Relaxed crystal structures

Li3Hg (I4132), relaxed in r2SCAN:
{"group": "I4_132", "cell": {"a": 8.442}, "sites": [["Hg", "8a", 0.125, 0.125, 0.125], ["Li", "24h", 0.125, 0.3624, 0.8876]]}

Li3Hg (I-43m), relaxed in r2SCAN:
{"group": "I-43m", "cell": {"a": 8.302}, "sites": [["Hg", "8c", 0.1376, 0.1376, 0.1376], ["Li", "24g", 0.3768, 0.3768, 0.1366]]}

Li3Hg (P6/mmm), relaxed in r2SCAN:
{"group": "P6/mmm", "cell": {"a": 5.373, "c": 2.84}, "sites": [["Li", "3f", 0.5, 0, 0], ["Hg", "1b", 0, 0, 0.5]]}

Li3Hg (I4/mmm), relaxed in r2SCAN:
{"group": "I4/mmm", "cell": {"a": 4.159, "c": 16.012}, "sites": [["Hg", "4e", 0, 0, 0.1257], ["Li", "4e", 0, 0, 0.3721], ["Li", "4c", 0, 0.5, 0], ["Li", "4d", 0, 0.5, 0.25]]}

Li3Hg (I4/mmm), relaxed in r2SCAN:
{"group": "I4/mmm", "cell": {"a": 4.158, "c": 24.133}, "sites": [["Hg", "2a", 0, 0, 0], ["Hg", "4e", 0, 0, 0.1686], ["Li", "2b", 0, 0, 0.5], ["Li", "4e", 0, 0, 0.3312], ["Li", "8g", 0, 0.5, 0.0843], ["Li", "4d", 0, 0.5, 0.25]]}

Li3Hg (P4122), relaxed in r2SCAN:
{"group": "P4_122", "cell": {"a": 5.763, "c": 8.511}, "sites": [["Hg", "4a", 0, 0.2838, 0], ["Li", "4a", 0, 0.7786, 0], ["Li", "4b", 0.5, 0.2322, 0], ["Li", "4b", 0.5, 0.7508, 0]]}

Li3Hg (Pnma), relaxed in r2SCAN:
{"group": "Pnma", "cell": {"a": 7.274, "b": 8.217, "c": 5.321}, "sites": [["Hg", "4c", 0.8888, 0.25, 0.4267], ["Li", "4c", 0.0311, 0.25, 0.9078], ["Li", "8d", 0.1919, 0.0567, 0.4018]]}
